Relaxed structures from a DFT study of N on O's site in amorphous In-Zn oxide (In:Zn = 2:1)

They can include metastable forms and reference structures, such as a clean host or a free molecule. Learned potentials proposed many of the starting structures, and made any amorphous part.

A periodic cell (In48NO95Zn24, charge -1), relaxed in HSE06:
168
Lattice="13.0828 0 0 0 13.0828 0 0 0 13.0828" pbc="T T T"
In 8.281 7.695 0.013
Zn 9.671 3.727 0.194
O 5.058 11.414 0.269
O 10.515 1.922 0.446
O 6.065 7.934 0.391
O 0.319 3.014 0.613
O 0.053 7.882 0.55
O 5.464 1.248 0.686
O 3.206 8.942 0.772
O 8.01 12.936 0.806
O 3.032 3.282 0.855
O 11.012 5.029 0.925
O 8.139 9.684 0.903
O 0.414 11.066 1.008
O 10.714 10.8 1.141
O 2.358 0.183 1.15
O 8.113 2.982 1.236
O 10.316 7.845 1.158
In 6.1 9.933 1.155
O 5.409 5.26 1.278
Zn 4.265 12.922 1.445
Zn 1.758 1.941 1.584
O 8.008 6.299 1.663
O 1.193 5.391 1.891
In 3.362 5.145 1.996
In 7.001 1.167 2.114
In 12.65 4.112 2.231
Zn 10.182 1.635 2.34
In 7.079 4.356 2.295
Zn 1.837 11.764 2.26
In 5.903 7.103 2.362
Zn 0.335 7.181 2.359
In 9.731 9.446 2.416
In 10.044 6.213 2.476
In 12.065 11.508 2.47
O 3.483 10.899 2.692
O 3.901 6.977 2.964
In 3.067 8.851 2.958
O 11.163 3.104 3.129
O 6.121 9.115 3.055
O 5.193 0.088 3.217
O 11.221 0.127 3.296
O 0.945 2.248 3.376
O 12.067 6.05 3.402
O 8.658 1.073 3.545
O 1.082 8.56 3.45
O 6.374 2.687 3.639
O 8.739 10.829 3.622
O 3.645 3.987 3.694
O 0.585 11.952 3.78
O 9.091 4.906 3.85
O 6.359 5.673 3.892
O 11.444 9.902 3.851
O 9.201 7.915 3.957
In 12.927 0.822 4.441
In 4.547 11.4 4.353
Zn 4.767 1.502 4.478
Zn 0.297 9.969 4.479
In 9.625 12.44 4.503
Zn 2.175 3.148 4.61
In 7.424 9.635 4.698
In 10.389 3.654 4.928
In 8.02 6.388 4.861
O 3.677 9.319 5.009
In 4.986 4.591 5.068
In 7.595 1.868 5.255
In 12.921 6.088 5.303
Zn 10.509 8.873 5.278
O 6.277 11.109 5.435
O 11.569 1.981 5.63
O 3.451 2.168 5.783
O 1.104 4.298 5.751
O 6.696 7.895 5.768
O 5.93 1.079 6.122
In 4.597 7.869 6.132
O 8.557 0.049 6.168
N 3.714 12.029 6.156
O 11.554 4.759 6.27
O 4.042 5.916 6.343
O 11.588 7.636 6.298
O 8.931 9.574 6.349
O 10.921 12.146 6.307
O 0.656 0.641 6.402
O 9.058 2.858 6.356
O 6.368 3.839 6.375
O 0.629 10.3 6.356
O 1.231 7.004 6.456
O 8.663 6.074 6.762
In 12.858 3.068 6.939
In 2.712 10.332 6.862
In 2.67 0.55 6.962
Zn 12.747 11.966 7.018
In 10.238 1.045 7.134
Zn 0.127 8.475 7.136
In 5.681 12.287 7.1
In 2.247 5.432 7.41
In 8.084 8.038 7.539
In 9.058 11.373 7.57
In 5.301 2.455 7.68
In 10.8 6.141 7.73
In 7.993 4.258 7.753
O 3.685 8.733 7.765
O 4.475 0.609 8.345
O 11.619 2.022 8.389
O 1 3.888 8.436
O 7.054 11.449 8.429
O 3.901 3.824 8.497
O 7.105 2.614 8.736
O 6.493 8.4 8.731
O 2.477 11.429 8.684
O 9.885 4.481 8.763
O 9.599 13.019 8.833
O 9.508 7.309 8.896
O 0.556 8.965 8.889
O 1.867 1.081 9.04
O 12.438 6.113 8.986
O 12.603 12.158 8.994
O 9.901 10.212 9.106
Zn 2.394 2.869 9.35
O 2.551 6.325 9.357
In 12.96 1.05 9.739
O 7.333 5.249 9.659
In 3.685 8.188 9.745
Zn 10.535 3.065 9.892
In 1.005 10.667 9.919
Zn 12.946 4.535 9.963
In 3.349 12.869 9.973
Zn 6.764 7.032 10.132
In 6.699 10.066 10.076
In 0.562 7.351 10.174
Zn 8.244 13.014 10.208
In 4.04 4.959 10.274
In 10.955 11.576 10.297
Zn 9.178 5.489 10.354
In 9.95 8.529 10.463
O 4.7 9.819 10.631
In 7.187 3.232 10.718
O 12.23 2.937 10.77
O 4.933 6.762 10.8
O 7.787 8.433 11.123
O 2.679 3.555 11.154
O 11.935 8.1 11.243
O 2.108 8.61 11.156
O 9.206 3.627 11.338
O 4.469 0.715 11.363
O 7.473 1.291 11.387
O 12.701 10.954 11.404
O 2.34 11.629 11.429
O 7.315 11.581 11.355
O 5.415 3.897 11.516
O 0.245 5.639 11.636
O 9.884 12.792 11.582
O 0.131 0.659 11.726
O 9.66 6.617 11.821
O 10.19 10.016 11.841
In 3.563 10.239 12.315
Zn 6.14 13.039 12.251
In 4.274 2.448 12.486
Zn 12.178 2.013 12.56
Zn 0.888 12.284 12.62
Zn 8.966 1.145 12.657
In 1.581 4.447 12.747
In 11.636 6.567 12.677
Zn 4.912 6.469 12.764
In 12.076 9.654 12.878
In 8.948 11.337 12.865
O 2.999 6.048 12.999
Zn 1.957 7.725 12.982
